Relaxed structures from a DFT study of an O vacancy holding one H in amorphous InGaZnO4

They can include metastable forms and reference structures, such as a clean host or a free molecule. Learned potentials proposed many of the starting structures, and made any amorphous part.

A periodic cell (Ga24HIn24O95Zn24, charge -1), relaxed in HSE06:
168
Lattice="12.9591 0 0 0 12.9591 0 0 0 12.9591" pbc="T T T"
O 7.608 0.316 0.101
O 10.434 0.59 0.231
Zn 1.168 10.17 0.23
O 3.385 5.663 0.356
In 5.402 6.116 0.427
Zn 11.269 9.777 0.544
In 10.261 2.624 0.575
Zn 8.744 8.279 0.799
In 12.044 6.906 0.963
O 0.455 0.942 1.107
O 7.653 6.759 1.201
O 2.772 9.675 1.163
Zn 11.863 12.731 1.151
O 6.678 2.561 1.302
O 9.602 4.466 1.255
O 12.618 10.937 1.314
O 10.472 8.284 1.539
O 3.433 12.905 1.516
In 2.652 4.142 1.628
In 4.33 11.063 1.589
O 6.054 9.637 1.71
O 8.966 11.326 1.714
Ga 7.168 0.879 1.804
Zn 1.649 12.668 2.138
O 4.087 2.807 2.211
O 0.817 7.066 2.241
O 5.633 5.266 2.3
O 0.703 3.944 2.373
Ga 7.316 10.87 2.354
O 6.201 12.36 2.401
O 11.009 2.542 2.576
Ga 5.762 3.445 2.737
In 2.308 8.368 2.659
O 11.538 5.961 2.918
O 8.588 0.938 3.008
Ga 3.777 1.155 2.978
Ga 7.652 6.302 3.002
In 12.934 2.06 3.061
O 4.163 7.676 3.084
Ga 0.489 5.559 3.231
Zn 9.855 12.458 3.242
O 11.746 12.577 3.159
In 10.208 4.327 3.287
Ga 12.562 10.912 3.26
O 1.412 11.18 3.344
O 1.916 1.261 3.495
O 2.804 5.237 3.54
Zn 10.65 7.799 3.616
H 6.553 2.263 3.674
O 8.179 4.66 3.71
O 4.211 10.736 3.813
Ga 4.573 5.971 3.853
In 5.483 9.047 3.947
O 11.853 9.392 3.981
O 7.35 10.037 3.962
O 6.322 6.944 4.141
O 8.787 7.393 4.108
Zn 5.035 12.577 4.348
O 5.268 4.174 4.567
O 1.926 8.859 4.668
In 7.872 1.379 4.856
Ga 2.443 10.796 4.904
O 12.935 1.764 5.146
O 0.535 5.432 5.06
O 9.646 11.819 5.102
Zn 7.112 4.545 5.302
Zn 8.64 10.277 5.27
Ga 1.742 1.163 5.438
O 10.855 4.043 5.352
O 2.961 12.588 5.445
In 2.42 4.768 5.624
O 11.293 7.177 5.587
Ga 7.441 7.617 5.572
O 6.629 12.803 5.554
O 3.991 6.291 5.757
In 12.875 8.933 5.78
O 2.749 2.724 5.892
Ga 11.868 5.445 5.915
O 0.602 10.922 5.943
O 5.951 8.72 6.05
In 4.838 2.686 6.087
Zn 11.416 2.283 6.174
O 6.997 2.78 6.16
O 9.463 1.447 6.351
In 3.015 8.083 6.369
O 8.696 8.793 6.502
O 7.081 6.035 6.605
O 3.355 10.134 6.587
Ga 9.852 12.584 6.734
Ga 10.278 7.885 6.955
O 1.128 7.911 7.161
O 1.344 0.397 7.289
O 11.372 9.311 7.278
Ga 0.081 11.956 7.31
Ga 6.297 12.872 7.344
Ga 5.322 6.059 7.396
In 3.348 12.125 7.444
O 4.699 1.05 7.457
O 11.475 12.881 7.509
O 4.787 4.255 7.604
Zn 8.132 2.368 7.703
O 2.067 5.102 7.727
O 12.196 5.476 7.713
O 8.757 11.699 7.921
O 4.283 7.496 8.049
In 5.359 9.452 7.988
O 5.331 11.493 7.962
O 12.426 2.489 8.142
O 9.663 6.77 8.234
Zn 8.583 9.799 8.321
Zn 8.086 5.671 8.439
O 7.131 0.936 8.599
Zn 1.359 1.759 8.655
Ga 3.308 4.247 8.738
In 0.829 6.566 8.664
O 8.449 3.825 8.831
Ga 12.194 4.107 8.89
O 12.943 11.159 9.05
Zn 11.841 9.561 9.128
Zn 11.611 0.991 9.205
O 6.271 6.119 9.158
O 7.047 9.086 9.175
O 2.959 2.55 9.308
O 2.689 12.271 9.383
In 4.867 1.532 9.541
Zn 8.531 12.908 9.53
O 9.852 1.404 9.756
O 12.287 7.716 9.815
O 9.918 9.271 9.832
O 4.165 9.499 9.82
O 10.838 4.399 10.117
Ga 9.423 3.147 10.213
O 0.468 4.691 10.171
O 3.847 5.222 10.249
In 10.33 7.042 10.199
In 4.011 7.478 10.178
Ga 1.068 12.046 10.231
O 0.347 0.833 10.431
Zn 5.877 4.696 10.397
O 1.991 7.097 10.436
Zn 7.03 7.628 10.431
O 5.934 2.821 10.652
O 5.002 12.918 10.771
O 8.49 6.461 10.86
In 3.807 11.218 10.87
O 8.187 11.768 11.056
Ga 9.006 10.112 11.177
Zn 0.473 7.678 11.432
Ga 12.056 4.813 11.636
In 2.21 5.134 11.633
O 1.78 11.21 11.676
O 5.417 7.586 11.817
O 8.827 3.219 11.939
Zn 6.399 12.356 11.876
O 10.807 6.178 12.203
O 7.931 9.06 12.228
In 0.672 1.945 12.273
O 11.936 3.121 12.348
O 6.581 4.879 12.266
O 10.274 10.851 12.297
Zn 6.793 2.851 12.364
O 0.388 5.873 12.526
O 5.112 10.937 12.517
O 2.13 3.291 12.61
In 8.641 5.356 12.639
Zn 6.005 9.245 12.705
O 12.807 8.689 12.85
Ga 9.166 12.246 12.951

A periodic cell (Ga24HIn24O95Zn24, charge +1), relaxed in r2SCAN:
168
Lattice="12.9591 0 0 0 12.9591 0 0 0 12.9591" pbc="T T T"
O 7.617 0.484 0.07
O 10.455 0.625 0.225
Zn 1.148 10.17 0.215
O 3.344 5.72 0.341
In 5.37 6.174 0.39
Zn 11.253 9.791 0.542
In 10.269 2.662 0.586
Zn 8.755 8.256 0.786
In 11.998 6.903 0.956
O 0.462 0.942 1.131
O 2.761 9.65 1.12
Zn 11.867 12.721 1.112
O 7.623 6.773 1.196
O 9.633 4.517 1.261
O 12.614 10.949 1.318
O 6.66 2.598 1.486
In 2.571 4.21 1.616
O 10.454 8.32 1.563
In 4.308 11.015 1.563
O 3.447 12.893 1.57
O 6.081 9.616 1.696
O 8.971 11.45 1.674
Ga 7.202 0.889 1.814
Zn 1.636 12.652 2.132
O 3.996 2.802 2.168
O 0.78 7.021 2.229
O 5.53 5.36 2.288
Ga 7.376 10.822 2.289
O 6.251 12.343 2.35
O 0.648 3.944 2.415
O 10.946 2.514 2.615
Ga 5.613 3.565 2.65
In 2.245 8.353 2.618
Ga 3.746 1.169 2.971
O 11.469 5.99 2.951
Ga 7.645 6.32 3.001
O 8.528 1.021 3.085
In 12.891 2.032 3.06
O 4.132 7.768 3.079
Zn 9.877 12.546 3.172
O 11.76 12.61 3.171
In 10.157 4.329 3.312
Ga 0.367 5.558 3.256
Ga 12.557 10.921 3.258
O 1.428 11.143 3.32
O 2.845 5.237 3.544
O 1.902 1.237 3.562
Zn 10.622 7.846 3.629
O 8.105 4.634 3.65
Ga 4.542 6.085 3.819
O 4.236 10.817 3.819
In 5.498 9.09 3.947
O 7.372 10.097 3.95
O 11.835 9.417 3.984
O 6.305 6.981 4.126
O 8.787 7.363 4.13
Zn 5.364 12.533 4.132
O 5.382 3.946 4.476
O 1.914 8.813 4.661
Ga 2.408 10.716 4.886
H 3.556 12.956 4.885
In 8.148 1.121 5.064
O 0.504 5.454 5.08
O 9.489 12.104 5.149
O 12.846 1.845 5.171
Zn 7.167 4.47 5.302
O 10.776 4.101 5.393
Zn 8.416 10.548 5.421
Ga 1.605 1.275 5.515
O 2.825 12.62 5.457
In 2.406 4.772 5.607
O 11.291 7.237 5.602
Ga 7.462 7.633 5.565
O 6.706 12.63 5.585
O 4.047 6.252 5.726
In 12.865 8.92 5.783
O 2.751 2.721 5.904
Ga 11.824 5.491 5.939
O 0.616 10.931 5.914
O 5.966 8.749 6.046
In 4.865 2.621 6.074
O 7.078 2.635 6.065
Zn 11.394 2.401 6.266
In 3.028 8.066 6.369
O 8.669 8.909 6.475
O 3.328 10.176 6.533
O 9.588 1.49 6.598
O 7.101 6.004 6.565
Ga 10.248 7.987 6.937
Ga 9.938 12.587 6.883
O 1.139 7.929 7.178
O 1.344 0.387 7.296
O 11.368 9.398 7.283
O 4.695 0.971 7.404
Ga 5.347 6.025 7.372
Ga 0.133 11.877 7.364
Ga 6.313 12.804 7.375
In 3.356 12.092 7.501
O 4.833 4.201 7.567
Zn 8.098 2.412 7.744
O 2.105 5.12 7.71
O 12.186 5.473 7.728
O 11.525 12.753 7.696
O 8.686 11.718 7.93
O 4.3 7.483 8.012
In 5.4 9.412 8.012
O 5.33 11.454 8.026
O 12.42 2.466 8.159
O 9.636 6.833 8.194
Zn 8.091 5.708 8.446
Zn 8.605 9.8 8.355
O 7.089 0.955 8.607
Zn 1.366 1.719 8.714
Ga 3.336 4.23 8.71
In 0.832 6.557 8.667
O 8.38 3.855 8.88
Ga 12.186 4.094 8.899
O 6.255 6.107 9.146
Zn 11.876 9.539 9.145
O 0.134 11.043 9.071
O 7.074 9.094 9.217
Zn 11.597 1.006 9.283
O 2.984 2.532 9.286
O 2.704 12.344 9.426
In 4.896 1.533 9.534
Zn 8.484 12.95 9.572
O 9.825 1.414 9.801
O 12.293 7.703 9.821
O 9.94 9.29 9.829
O 4.137 9.487 9.794
O 10.815 4.421 10.115
Ga 9.396 3.169 10.239
O 0.47 4.673 10.167
O 3.872 5.202 10.228
In 10.328 7.031 10.177
In 4.017 7.451 10.156
Ga 1.087 12.039 10.275
O 0.34 0.825 10.438
Zn 5.915 4.669 10.402
O 1.99 7.088 10.441
Zn 7.039 7.619 10.431
O 5.952 2.798 10.709
O 5.046 12.901 10.749
O 8.47 6.418 10.812
In 3.837 11.211 10.868
O 8.202 11.806 11.114
Ga 9.043 10.126 11.188
Zn 0.486 7.691 11.445
Ga 12.047 4.827 11.634
In 2.204 5.134 11.601
O 1.821 11.255 11.735
O 5.441 7.616 11.784
Zn 6.398 12.42 11.924
O 8.807 3.227 11.975
O 10.775 6.194 12.203
O 7.961 9.062 12.225
In 0.675 1.951 12.28
O 11.932 3.127 12.337
O 6.557 4.853 12.31
O 10.314 10.897 12.285
Zn 6.813 2.833 12.434
O 0.373 5.878 12.527
O 5.15 10.959 12.53
O 2.13 3.305 12.621
In 8.627 5.375 12.642
Zn 6.041 9.261 12.673
O 12.79 8.699 12.855
Ga 9.173 12.319 12.871

A periodic cell (Ga24HIn24O95Zn24, charge +1), relaxed in HSE06:
168
Lattice="12.9591 0 0 0 12.9591 0 0 0 12.9591" pbc="T T T"
O 7.593 0.488 0.079
O 10.434 0.628 0.25
Zn 1.156 10.163 0.211
O 3.355 5.702 0.32
In 5.373 6.149 0.372
Zn 11.274 9.795 0.526
In 10.287 2.663 0.577
Zn 8.764 8.245 0.779
In 12.019 6.914 0.943
O 0.453 0.953 1.136
Zn 11.86 12.729 1.132
O 7.64 6.761 1.198
O 2.746 9.654 1.157
O 9.626 4.494 1.253
O 12.626 10.951 1.316
O 6.646 2.603 1.496
O 10.473 8.314 1.54
In 2.578 4.22 1.603
In 4.289 11.014 1.57
O 3.434 12.883 1.581
O 6.055 9.635 1.704
O 8.935 11.46 1.68
Ga 7.197 0.901 1.823
O 3.98 2.805 2.148
O 0.788 7.03 2.229
Zn 1.626 12.663 2.155
O 5.515 5.366 2.278
Ga 7.342 10.841 2.293
O 0.67 3.958 2.407
O 6.237 12.364 2.353
O 10.977 2.533 2.598
Ga 5.585 3.571 2.639
In 2.246 8.353 2.642
O 11.479 5.986 2.928
Ga 3.74 1.177 2.965
Ga 7.66 6.342 3.003
O 8.511 1.031 3.107
In 12.911 2.065 3.058
O 4.125 7.788 3.115
Ga 0.372 5.565 3.245
Zn 9.847 12.538 3.186
O 11.727 12.579 3.167
In 10.173 4.328 3.296
Ga 12.545 10.912 3.252
O 1.405 11.16 3.347
O 2.862 5.237 3.539
O 1.901 1.251 3.562
Zn 10.634 7.838 3.619
O 8.148 4.678 3.665
Ga 4.543 6.1 3.815
O 4.226 10.814 3.822
In 5.491 9.103 3.965
O 11.836 9.415 4.001
O 7.344 10.126 3.956
O 6.307 6.982 4.118
O 8.777 7.416 4.117
Zn 5.362 12.518 4.14
O 5.388 3.929 4.466
O 1.903 8.815 4.669
H 3.533 0.007 4.883
Ga 2.391 10.716 4.895
In 8.129 1.124 5.075
O 0.518 5.443 5.063
O 12.856 1.845 5.157
O 9.476 12.077 5.159
Zn 7.164 4.465 5.282
O 10.802 4.096 5.371
Zn 8.489 10.469 5.379
Ga 1.611 1.289 5.515
O 2.819 12.627 5.463
In 2.418 4.783 5.597
O 11.294 7.217 5.602
Ga 7.455 7.629 5.562
O 6.68 12.684 5.598
O 4.039 6.268 5.726
In 12.864 8.925 5.796
O 2.76 2.737 5.89
Ga 11.846 5.479 5.928
O 0.62 10.918 5.947
O 5.973 8.747 6.048
In 4.867 2.626 6.076
O 7.072 2.644 6.071
Zn 11.396 2.389 6.253
In 3.026 8.073 6.375
O 8.684 8.876 6.485
O 3.315 10.174 6.528
O 9.579 1.476 6.579
O 7.098 6.005 6.556
Ga 10.259 7.949 6.944
Ga 9.933 12.58 6.88
O 1.142 7.919 7.17
O 1.349 0.397 7.296
O 11.367 9.362 7.29
O 4.683 0.989 7.427
Ga 5.352 6.031 7.372
Ga 0.135 11.895 7.37
Ga 6.283 12.826 7.379
In 3.353 12.084 7.493
O 4.824 4.215 7.553
Zn 8.09 2.397 7.748
O 2.106 5.124 7.699
O 12.198 5.465 7.717
O 11.532 12.781 7.658
O 4.314 7.49 8.012
In 5.418 9.41 8.017
O 5.32 11.444 7.982
O 8.741 11.701 7.966
O 12.425 2.474 8.167
O 9.642 6.826 8.221
Zn 8.101 5.685 8.424
Zn 8.623 9.786 8.362
O 7.097 0.936 8.608
Zn 1.365 1.722 8.72
Ga 3.335 4.237 8.697
In 0.832 6.555 8.656
O 8.403 3.841 8.877
Ga 12.19 4.101 8.9
O 6.275 6.093 9.139
Zn 11.868 9.54 9.149
O 0.097 11.072 9.081
O 7.08 9.084 9.21
Zn 11.604 1.004 9.27
O 2.986 2.544 9.281
O 2.696 12.309 9.408
In 4.871 1.53 9.553
Zn 8.499 12.937 9.573
O 9.837 1.407 9.808
O 12.287 7.693 9.812
O 4.16 9.483 9.797
O 9.938 9.287 9.863
O 10.829 4.404 10.119
Ga 9.411 3.16 10.238
O 0.473 4.686 10.162
O 3.867 5.21 10.215
In 10.325 7.043 10.196
In 4.009 7.458 10.151
Ga 1.087 12.037 10.274
Zn 5.904 4.662 10.403
O 1.995 7.086 10.421
Zn 7.034 7.605 10.426
O 0.357 0.825 10.455
O 5.931 2.789 10.711
O 5.034 12.884 10.732
O 8.486 6.449 10.863
In 3.831 11.2 10.862
O 8.197 11.81 11.133
Ga 9.035 10.135 11.21
Zn 0.478 7.669 11.428
Ga 12.058 4.825 11.632
In 2.208 5.131 11.59
O 1.827 11.234 11.715
O 5.428 7.605 11.784
Zn 6.38 12.41 11.927
O 8.817 3.225 11.969
O 10.8 6.188 12.2
O 7.951 9.086 12.248
In 0.677 1.952 12.291
O 11.946 3.129 12.339
O 6.567 4.847 12.304
O 10.298 10.906 12.306
Zn 6.824 2.825 12.429
O 0.387 5.876 12.521
O 5.121 10.953 12.532
O 2.119 3.311 12.609
In 8.631 5.36 12.647
Zn 6.027 9.26 12.68
O 12.801 8.695 12.837
Ga 9.154 12.327 12.886

A periodic cell (Ga24HIn24O95Zn24, charge +1), relaxed in r2SCAN:
168
Lattice="12.9591 0 0 0 12.9591 0 0 0 12.9591" pbc="T T T"
O 7.612 0.433 0.074
O 10.445 0.614 0.231
Zn 1.129 10.215 0.208
O 3.356 5.704 0.354
In 5.377 6.165 0.379
In 10.257 2.648 0.585
Zn 11.241 9.798 0.576
Zn 8.75 8.257 0.8
In 12.009 6.923 0.958
O 0.457 0.944 1.123
O 2.75 9.702 1.1
Zn 11.862 12.735 1.135
O 7.623 6.763 1.185
O 9.57 4.48 1.278
O 12.597 10.957 1.338
O 6.777 2.566 1.405
O 3.432 12.892 1.47
In 2.578 4.176 1.592
O 10.448 8.315 1.583
In 4.342 11.042 1.558
O 6.091 9.6 1.714
O 8.964 11.445 1.701
Ga 7.168 0.822 1.822
O 4.075 2.795 1.97
Zn 1.656 12.643 2.115
O 5.589 5.367 2.308
O 0.815 7.02 2.263
Ga 7.354 10.841 2.332
O 0.692 3.962 2.447
O 6.197 12.318 2.383
Ga 5.693 3.547 2.456
O 10.979 2.52 2.603
In 2.17 8.506 2.642
Ga 3.795 1.181 2.853
O 11.435 5.975 2.926
Ga 7.599 6.282 2.983
O 8.498 1.028 3.091
In 12.921 2.029 3.072
O 4.064 7.83 3.053
Ga 0.295 5.563 3.243
Zn 9.861 12.575 3.175
O 11.744 12.625 3.196
In 10.12 4.297 3.312
Ga 12.544 10.942 3.285
O 1.42 11.143 3.319
O 1.96 1.261 3.476
O 3.115 4.968 3.623
Zn 10.596 7.837 3.636
O 8.033 4.577 3.652
Ga 4.521 6.224 3.789
O 4.195 10.778 3.789
In 5.494 9.127 3.955
O 11.804 9.431 3.995
O 7.425 10.027 3.951
H 4.35 3.997 4.133
O 6.278 7.004 4.103
O 8.773 7.278 4.131
O 5.286 3.684 4.36
Zn 4.953 12.608 4.361
O 1.894 8.857 4.69
Ga 2.441 10.807 4.913
In 8.033 1.059 5.056
O 0.541 5.471 5.056
O 9.423 12.089 5.14
O 0.009 1.796 5.167
Ga 1.774 1.166 5.428
O 10.83 4.065 5.357
Zn 7.261 4.463 5.37
Zn 8.56 10.427 5.362
O 3.035 12.612 5.426
O 11.298 7.213 5.581
Ga 7.453 7.625 5.553
O 6.506 12.726 5.632
In 2.397 4.755 5.667
O 4.035 6.269 5.709
In 12.87 8.939 5.78
O 2.801 2.703 5.899
Ga 11.849 5.472 5.924
O 0.615 10.953 5.9
O 5.968 8.735 6.042
O 7.044 2.67 6.064
Zn 11.46 2.326 6.216
In 4.877 2.527 6.188
In 3.009 8.073 6.374
O 9.558 1.486 6.522
O 8.693 8.849 6.468
O 7.085 5.997 6.552
O 3.374 10.143 6.564
Ga 10.273 7.939 6.945
Ga 9.912 12.598 6.862
O 1.122 7.929 7.186
O 1.381 0.383 7.275
O 11.364 9.373 7.275
Ga 0.133 11.923 7.331
Ga 5.344 6.033 7.38
O 4.798 4.217 7.545
In 3.348 12.107 7.472
Ga 6.301 12.792 7.461
O 4.687 0.977 7.559
O 11.53 12.828 7.604
Zn 8.132 2.381 7.725
O 2.088 5.124 7.736
O 12.194 5.479 7.712
O 8.722 11.695 7.943
O 4.284 7.466 8.017
In 5.361 9.419 7.994
O 12.428 2.484 8.134
O 5.313 11.454 8.111
O 9.653 6.802 8.206
Zn 8.592 9.783 8.341
Zn 8.098 5.702 8.496
O 7.153 0.944 8.618
Zn 1.355 1.752 8.64
Ga 3.333 4.246 8.73
In 0.817 6.574 8.686
O 8.408 3.838 8.847
Ga 12.185 4.104 8.89
O 0.089 11.092 9.042
O 6.254 6.089 9.14
Zn 11.871 9.557 9.133
O 7.058 9.06 9.175
Zn 11.619 1.005 9.254
O 2.927 2.569 9.322
O 2.72 12.346 9.421
In 4.784 1.52 9.637
Zn 8.526 12.931 9.581
O 9.856 1.408 9.788
O 12.291 7.725 9.836
O 9.935 9.278 9.824
O 4.123 9.475 9.799
O 10.82 4.427 10.11
Ga 9.415 3.16 10.215
O 0.456 4.702 10.166
O 3.873 5.21 10.245
In 10.326 7.042 10.19
In 4.014 7.453 10.162
Ga 1.088 12.056 10.239
O 0.335 0.835 10.417
Zn 5.909 4.669 10.413
Zn 7.042 7.626 10.43
O 1.986 7.093 10.459
O 5.946 2.796 10.685
O 8.463 6.39 10.785
In 3.824 11.196 10.873
O 4.994 12.92 10.859
O 8.201 11.78 11.104
Ga 9.043 10.111 11.187
Zn 0.489 7.719 11.457
Ga 12.04 4.832 11.637
In 2.191 5.145 11.607
O 1.791 11.241 11.696
O 5.449 7.599 11.78
O 8.822 3.221 11.947
Zn 6.406 12.361 11.923
O 10.759 6.192 12.217
O 7.968 9.021 12.207
In 0.654 1.938 12.262
O 11.922 3.137 12.345
O 6.556 4.824 12.318
O 10.301 10.877 12.3
Zn 6.855 2.78 12.372
O 0.362 5.89 12.535
O 5.159 10.907 12.515
O 2.096 3.31 12.602
In 8.624 5.363 12.63
Zn 6.053 9.23 12.7
O 12.787 8.709 12.878
Ga 9.169 12.294 12.893

A periodic cell (Ga24HIn24O95Zn24, charge +1), relaxed in HSE06:
168
Lattice="12.9591 0 0 0 12.9591 0 0 0 12.9591" pbc="T T T"
O 7.588 0.436 0.079
Zn 1.138 10.208 0.205
O 10.424 0.617 0.26
O 3.366 5.688 0.333
In 5.382 6.142 0.358
In 10.276 2.649 0.579
Zn 11.264 9.804 0.561
Zn 8.759 8.246 0.793
In 12.026 6.935 0.945
O 0.447 0.959 1.133
O 2.736 9.709 1.14
O 7.642 6.749 1.183
Zn 11.854 12.748 1.164
O 9.573 4.462 1.266
O 12.611 10.963 1.336
O 6.759 2.565 1.414
O 3.421 12.888 1.485
In 2.587 4.184 1.576
O 10.468 8.313 1.561
In 4.326 11.046 1.565
O 6.061 9.611 1.717
O 8.925 11.446 1.701
Ga 7.157 0.827 1.829
O 4.057 2.798 1.957
Zn 1.648 12.659 2.141
O 5.584 5.37 2.289
O 0.819 7.033 2.261
Ga 7.32 10.848 2.332
Ga 5.666 3.551 2.443
O 0.718 3.981 2.441
O 6.18 12.324 2.373
O 11.012 2.543 2.588
In 2.177 8.499 2.663
Ga 3.796 1.189 2.857
O 11.447 5.973 2.904
Ga 7.615 6.3 2.982
O 8.475 1.022 3.112
In 12.945 2.068 3.073
O 4.062 7.838 3.083
Ga 0.303 5.575 3.234
Zn 9.823 12.546 3.19
O 11.702 12.587 3.196
In 10.14 4.299 3.295
Ga 12.536 10.932 3.277
O 1.398 11.168 3.352
O 1.96 1.278 3.479
O 3.137 4.966 3.625
Zn 10.607 7.836 3.627
O 8.08 4.617 3.661
Ga 4.529 6.228 3.788
O 4.186 10.775 3.796
In 5.482 9.134 3.966
O 11.818 9.424 4.007
O 7.392 10.043 3.952
H 4.364 4.011 4.135
O 6.28 6.998 4.097
O 8.764 7.327 4.117
O 5.294 3.687 4.351
Zn 4.95 12.602 4.366
O 1.889 8.861 4.695
Ga 2.432 10.807 4.923
O 0.555 5.462 5.04
In 8.019 1.053 5.067
O 0.019 1.794 5.154
O 9.396 12.071 5.155
O 10.858 4.063 5.336
Zn 7.251 4.458 5.347
Ga 1.783 1.174 5.427
Zn 8.541 10.403 5.363
O 3.024 12.609 5.442
Ga 7.45 7.625 5.547
O 11.299 7.195 5.579
O 6.491 12.751 5.649
In 2.411 4.765 5.659
O 4.026 6.287 5.709
In 12.873 8.944 5.792
O 2.811 2.716 5.89
Ga 11.869 5.465 5.914
O 0.628 10.935 5.944
O 5.976 8.737 6.039
O 7.034 2.671 6.062
Zn 11.466 2.317 6.204
In 4.875 2.533 6.189
In 3.008 8.077 6.379
O 9.552 1.474 6.505
O 7.083 5.997 6.54
O 8.701 8.83 6.473
O 3.369 10.134 6.566
Ga 10.278 7.915 6.941
Ga 9.915 12.591 6.858
O 1.127 7.914 7.174
O 1.385 0.393 7.279
O 11.37 9.34 7.281
Ga 0.138 11.939 7.34
Ga 5.354 6.037 7.384
O 4.789 4.23 7.531
In 3.341 12.097 7.468
Ga 6.264 12.82 7.469
O 4.679 1.003 7.585
O 11.541 12.857 7.568
Zn 8.132 2.372 7.72
O 2.086 5.128 7.724
O 12.203 5.473 7.702
O 4.3 7.47 8.02
In 5.371 9.419 7.993
O 8.802 11.663 7.978
O 12.431 2.495 8.145
O 5.3 11.448 8.069
O 9.657 6.805 8.224
Zn 8.609 9.759 8.351
Zn 8.113 5.68 8.477
O 7.189 0.917 8.599
Zn 1.347 1.76 8.643
Ga 3.33 4.259 8.718
In 0.815 6.573 8.675
O 8.434 3.823 8.842
Ga 12.187 4.114 8.892
O 6.276 6.069 9.133
Zn 11.86 9.56 9.135
O 0.051 11.123 9.057
Zn 11.628 1.002 9.247
O 7.056 9.051 9.166
O 2.919 2.588 9.32
O 2.709 12.317 9.409
Zn 8.551 12.91 9.576
In 4.734 1.525 9.666
O 9.873 1.398 9.803
O 12.285 7.717 9.825
O 4.14 9.472 9.8
O 9.933 9.272 9.859
O 10.831 4.411 10.115
Ga 9.431 3.148 10.214
O 0.457 4.718 10.162
O 3.868 5.218 10.233
In 10.324 7.053 10.202
In 4.004 7.46 10.157
Ga 1.086 12.056 10.244
O 0.349 0.835 10.44
Zn 5.899 4.657 10.411
O 1.99 7.089 10.441
Zn 7.037 7.61 10.422
O 5.922 2.782 10.688
O 8.478 6.412 10.822
O 4.988 12.896 10.825
In 3.815 11.184 10.866
O 8.197 11.783 11.119
Ga 9.036 10.118 11.21
Zn 0.479 7.698 11.44
Ga 12.047 4.833 11.634
In 2.192 5.145 11.596
O 1.797 11.22 11.679
O 5.435 7.589 11.779
O 8.831 3.218 11.941
Zn 6.389 12.354 11.921
O 10.78 6.191 12.211
O 7.957 9.04 12.226
In 0.653 1.943 12.277
O 11.933 3.141 12.347
O 6.567 4.819 12.309
O 10.286 10.887 12.319
Zn 6.867 2.771 12.368
O 0.373 5.889 12.531
O 5.13 10.907 12.516
O 2.086 3.317 12.589
In 8.631 5.348 12.632
Zn 6.038 9.232 12.702
O 12.798 8.706 12.861
Ga 9.15 12.304 12.906
